Relaxed structures: Fm-3m Pt(111) on R3m GeTe(11-20)

11 cells of Pt(111) on 3 of GeTe(11-20), with [21-3] along [1-102]; the film is strained by +3.8% and +1.6% in the plane and −3.2% along its normal. The learned potential PET-MAD placed the film on the substrate, for up to three pairs of terminations. DFT then relaxed up to 6 Å on each side of the interface, with the rest of the substrate held and the rest of the film rigid, and the same atoms of each slab alone.

The interface (Ge33Pt66Te33), relaxed in r2SCAN+rVV10:
132
Lattice="4.6005 6.0019 0 -8.358 6.0019 0 0 0 48" pbc="T T F"
Te -0.215 2.761 6.919
Te -4.253 8.762 6.919
Te 0.066 8.762 6.919
Ge -4.338 6.07 7.188
Ge -0.019 6.07 7.188
Ge 4.301 6.07 7.188
Ge -2.24 2.937 8.799
Ge 2.08 2.937 8.799
Ge -1.959 8.939 8.799
Te -6.555 5.783 8.992
Te -2.236 5.783 8.992
Te 2.084 5.783 8.992
Te -0.178 2.795 11.185
Te -4.216 8.796 11.185
Te 0.103 8.796 11.185
Ge -0.087 0.078 11.264
Ge -4.125 6.08 11.264
Ge 0.194 6.08 11.264
Ge -2.038 2.988 13.249
Ge 2.281 2.988 13.249
Te -6.506 5.795 13.249
Te -2.186 5.795 13.249
Te 2.133 5.795 13.249
Ge -1.757 8.99 13.249
Te -0.167 2.794 15.337
Ge -4.057 5.989 15.337
Ge 0.262 5.989 15.337
Ge 4.582 5.989 15.337
Te -4.206 8.796 15.337
Te 0.114 8.796 15.337
Ge -2.038 2.988 17.426
Ge 2.281 2.988 17.426
Te -6.506 5.795 17.426
Te -2.186 5.795 17.426
Te 2.133 5.795 17.426
Ge -1.757 8.99 17.426
Te -0.167 2.794 19.514
Ge -4.057 5.989 19.514
Ge 0.262 5.989 19.514
Ge 4.582 5.989 19.514
Te -4.206 8.796 19.514
Te 0.114 8.796 19.514
Ge -2.038 2.988 21.602
Ge 2.281 2.988 21.602
Te -6.506 5.795 21.602
Te -2.186 5.795 21.602
Te 2.133 5.795 21.602
Ge -1.757 8.99 21.602
Te -0.182 2.807 23.718
Ge 0.15 6.019 23.687
Te -4.187 8.807 23.735
Te 0.173 8.826 23.676
Ge -4.177 5.976 23.841
Ge 4.59 5.99 23.794
Te 2.125 5.843 25.644
Ge 2.168 3.033 25.725
Te -2.11 5.819 25.748
Ge -2.107 3.062 25.757
Te -6.461 5.874 25.787
Ge -1.797 9.136 25.783
Te -4.09 8.914 27.522
Te -0.11 2.786 27.938
Te 0.111 9.104 28.034
Ge 4.106 5.741 28.105
Ge 0.904 5.734 28.24
Ge -3.458 6.131 28.25
Pt -3.108 4.288 29.99
Pt -0.402 4.59 29.958
Pt 2.49 5.2 29.999
Pt 0.503 7.372 29.96
Pt -1.346 1.922 30.087
Pt 1.526 2.47 30.068
Pt -5.034 6.366 30.092
Pt -2.213 6.993 30.107
Pt -4.125 9.07 30.085
Pt -1.406 9.683 30.069
Pt -7.688 5.824 30.165
Pt 0.825 5.834 32.242
Pt -2.858 2.548 32.267
Pt -0.068 3.098 32.317
Pt 2.711 3.673 32.307
Pt -4.673 4.744 32.337
Pt -1.919 5.254 32.272
Pt 3.62 6.384 32.334
Pt -0.977 8.006 32.309
Pt -2.822 10.162 32.325
Pt -6.527 6.959 32.368
Pt -3.766 7.483 32.357
Pt 0.248 1.492 34.517
Pt -1.621 3.656 34.486
Pt 1.16 4.229 34.485
Pt -6.241 5.31 34.509
Pt -3.451 5.846 34.506
Pt -0.7 6.378 34.485
Pt 2.058 6.927 34.482
Pt -5.322 8.057 34.524
Pt -2.536 8.576 34.51
Pt 0.229 9.119 34.503
Pt -4.41 10.761 34.486
Pt -1.299 2.051 36.668
Pt 1.476 2.596 36.668
Pt -3.16 4.233 36.668
Pt -0.385 4.779 36.668
Pt 2.389 5.324 36.668
Pt -7.795 5.87 36.668
Pt -5.021 6.416 36.668
Pt -2.247 6.961 36.668
Pt 0.528 7.507 36.668
Pt -4.108 9.144 36.668
Pt -1.334 9.689 36.668
Pt -2.846 2.609 38.842
Pt -0.072 3.155 38.842
Pt 2.703 3.7 38.842
Pt -4.707 4.792 38.842
Pt -1.933 5.337 38.842
Pt 0.841 5.883 38.842
Pt 3.616 6.428 38.842
Pt -6.569 6.974 38.842
Pt -3.794 7.52 38.842
Pt -1.02 8.065 38.842
Pt -2.881 10.248 38.842
Pt 0.244 1.53 41.054
Pt -4.392 3.167 41.054
Pt -1.618 3.713 41.054
Pt 1.157 4.258 41.054
Pt -6.253 5.35 41.054
Pt -3.479 5.895 41.054
Pt -0.705 6.441 41.054
Pt 2.07 6.987 41.054
Pt -5.34 8.078 41.054
Pt -2.566 8.623 41.054
Pt -4.427 10.806 41.054

The strained slab of Fm-3m Pt(111) alone (Pt66), relaxed in r2SCAN+rVV10:
66
Lattice="4.6005 6.0019 0 -8.358 6.0019 0 0 0 24" pbc="T T F"
Pt -1.282 2.01 6.559
Pt 1.493 2.554 6.559
Pt -3.142 4.19 6.559
Pt -0.368 4.737 6.559
Pt 2.406 5.281 6.559
Pt -7.778 5.83 6.559
Pt -5.004 6.373 6.559
Pt -2.23 6.919 6.559
Pt 0.545 7.463 6.559
Pt -4.091 9.104 6.559
Pt -1.317 9.646 6.559
Pt -2.83 2.561 8.765
Pt -0.055 3.107 8.765
Pt 2.72 3.653 8.765
Pt -4.69 4.744 8.765
Pt -1.916 5.289 8.765
Pt 0.858 5.834 8.765
Pt 3.632 6.381 8.765
Pt -6.551 6.927 8.765
Pt -3.777 7.473 8.765
Pt -1.003 8.018 8.765
Pt -2.864 10.201 8.765
Pt 0.257 1.48 10.925
Pt -1.604 3.663 10.925
Pt 1.171 4.208 10.925
Pt -6.239 5.3 10.925
Pt -3.465 5.845 10.925
Pt -0.691 6.391 10.925
Pt 2.083 6.936 10.925
Pt -5.326 8.027 10.925
Pt -2.552 8.573 10.925
Pt 0.222 9.119 10.925
Pt -4.413 10.756 10.925
Pt -1.298 2.048 13.088
Pt 1.476 2.594 13.088
Pt -3.159 4.231 13.088
Pt -0.385 4.776 13.088
Pt 2.389 5.322 13.088
Pt -7.795 5.867 13.088
Pt -5.02 6.413 13.088
Pt -2.246 6.959 13.088
Pt 0.528 7.504 13.088
Pt -4.107 9.141 13.088
Pt -1.333 9.687 13.088
Pt -2.845 2.606 15.262
Pt -0.071 3.152 15.262
Pt 2.703 3.698 15.262
Pt -4.707 4.789 15.262
Pt -1.932 5.335 15.262
Pt 0.842 5.88 15.262
Pt 3.616 6.426 15.262
Pt -6.568 6.971 15.262
Pt -3.794 7.517 15.262
Pt -1.019 8.063 15.262
Pt -2.88 10.245 15.262
Pt 0.244 1.528 17.474
Pt -4.391 3.164 17.474
Pt -1.617 3.71 17.474
Pt 1.157 4.256 17.474
Pt -6.253 5.347 17.474
Pt -3.478 5.893 17.474
Pt -0.704 6.438 17.474
Pt 2.07 6.984 17.474
Pt -5.339 8.075 17.474
Pt -2.565 8.621 17.474
Pt -4.426 10.803 17.474
